Relaxed surfaces of Pd20Sn13 (C2)

Miller indices refer to the conventional cell with roughly a = 15.4 Å, b = 9.0 Å, c = 17.2 Å, beta = 90.1°. A slab's termination, or an adsorbate's site, needn't be the most stable one. Unless it was free, the lattice is the bulk crystal's, which may come from another functional.

A (001) slab (40 Pd and 26 Sn atoms), relaxed in r2SCAN with the first 32 atoms held:
66
Lattice="8.8502 0 0 4.4251 7.6658 0 0 0 30.0689" pbc="T T F"
Pd 4.329 0.069 11.547
Pd 8.74 0.089 11.545
Pd 6.544 3.915 11.546
Sn 10.98 3.889 11.531
Pd 4.257 2.662 12.845
Pd 8.872 2.697 12.897
Pd 10.966 6.335 12.918
Sn 2.114 0.907 13.008
Sn 4.699 5.392 13.033
Sn 8.406 5.381 12.983
Sn 6.567 1.349 13.096
Pd 8.72 0.081 14.4
Pd 6.626 3.937 14.42
Pd 11.005 3.898 14.352
Pd 8.771 7.647 14.413
Pd 2.122 1.324 15.721
Sn 4.393 2.622 15.693
Sn 10.776 6.294 15.741
Sn 8.81 2.869 15.776
Pd 4.364 5.24 15.828
Sn 6.789 6.332 15.923
Pd 6.652 1.287 15.968
Pd 0.065 0.06 17.23
Pd 4.362 0.06 17.23
Pd 6.582 3.897 17.242
Pd 11.008 3.888 17.218
Sn 2.364 1.453 18.538
Pd 11.078 6.499 18.492
Pd 8.789 2.545 18.632
Sn 6.351 1.492 18.72
Sn 4.384 4.917 18.684
Pd 6.547 6.462 18.739
Sn 6.576 1.122 7.187
Pd 6.573 6.441 7.334
Sn 2.144 1.371 7.443
Pd 4.417 2.625 7.424
Pd 8.724 2.626 7.444
Sn 4.228 5.227 7.437
Sn 8.913 5.224 7.4
Pd 4.425 0.023 8.523
Pd 8.73 0.023 8.556
Pd 10.994 3.918 8.594
Pd 6.565 3.972 8.632
Sn 10.983 6.899 10.015
Sn 4.751 2.384 10.064
Sn 8.359 2.395 10.083
Sn 6.562 6.45 10.079
Pd 2.125 1.472 10.247
Pd 4.205 5.118 10.212
Pd 8.915 5.117 10.176
Sn 8.855 5.184 18.926
Pd 8.736 0.048 19.991
Pd 4.312 0.19 19.976
Pd 2.232 3.774 19.96
Pd 6.582 3.889 20.084
Sn 9.048 2.448 21.448
Pd 4.34 5.194 21.447
Pd 6.568 1.328 21.477
Sn 4.108 2.477 21.511
Sn 6.549 6.791 21.519
Pd 8.733 5.159 21.651
Sn 10.996 6.454 22.53
Pd 4.27 0.124 22.716
Pd 8.86 0.131 22.725
Pd 10.986 3.793 22.689
Sn 6.516 3.867 22.869

A (001) slab (40 Pd and 26 Sn atoms), relaxed in r2SCAN with the first 32 atoms held:
66
Lattice="8.8502 0 0 4.4251 7.6658 0 0 0 30.0832" pbc="T T F"
Sn 4.707 2.427 11.348
Sn 8.396 2.425 11.355
Pd 2.126 1.41 11.547
Pd 4.22 5.125 11.482
Pd 8.887 5.116 11.472
Sn 10.978 6.892 11.465
Pd 4.329 0.069 12.875
Pd 8.74 0.089 12.873
Pd 6.544 3.915 12.874
Sn 10.98 3.889 12.859
Pd 4.257 2.662 14.173
Pd 8.872 2.697 14.224
Pd 10.966 6.335 14.245
Sn 2.114 0.907 14.336
Sn 8.406 5.381 14.311
Sn 6.567 1.349 14.424
Sn 4.699 5.392 14.361
Pd 8.72 0.081 15.728
Pd 6.626 3.937 15.748
Pd 11.005 3.898 15.68
Pd 8.771 7.647 15.741
Pd 2.122 1.324 17.049
Sn 4.393 2.622 17.021
Sn 8.81 2.869 17.104
Sn 10.776 6.294 17.068
Pd 4.364 5.24 17.156
Pd 6.652 1.287 17.296
Sn 6.789 6.332 17.25
Pd 11.008 3.888 18.546
Pd 0.065 0.06 18.558
Pd 4.362 0.06 18.558
Pd 6.582 3.897 18.57
Sn 6.55 3.848 7.209
Pd 8.828 7.626 7.334
Pd 13.124 7.62 7.337
Pd 10.98 3.977 7.399
Sn 2.124 1.323 7.637
Sn 6.554 0.991 8.442
Pd 6.554 6.391 8.47
Pd 4.34 2.578 8.633
Pd 8.767 2.578 8.638
Sn 4.052 5.293 8.641
Sn 9.054 5.293 8.625
Pd 6.554 3.932 10.002
Pd 4.416 0.034 10.081
Pd 8.706 0.031 10.082
Pd 10.981 3.807 10.146
Sn 6.556 6.449 11.212
Pd 11.124 6.536 19.784
Pd 8.769 2.534 19.9
Sn 4.373 4.899 19.936
Sn 8.833 5.183 19.944
Sn 2.353 1.45 19.957
Sn 6.298 1.5 20.006
Pd 6.536 6.46 20.073
Pd 4.263 0.136 21.528
Pd 8.797 0.104 21.508
Pd 10.976 3.824 21.476
Pd 6.534 3.862 21.471
Sn 4.221 2.576 22.585
Pd 4.379 5.18 22.633
Sn 10.965 6.439 22.574
Pd 6.539 1.361 22.713
Sn 8.873 2.553 22.652
Pd 8.69 5.179 22.664
Sn 6.525 6.683 22.813
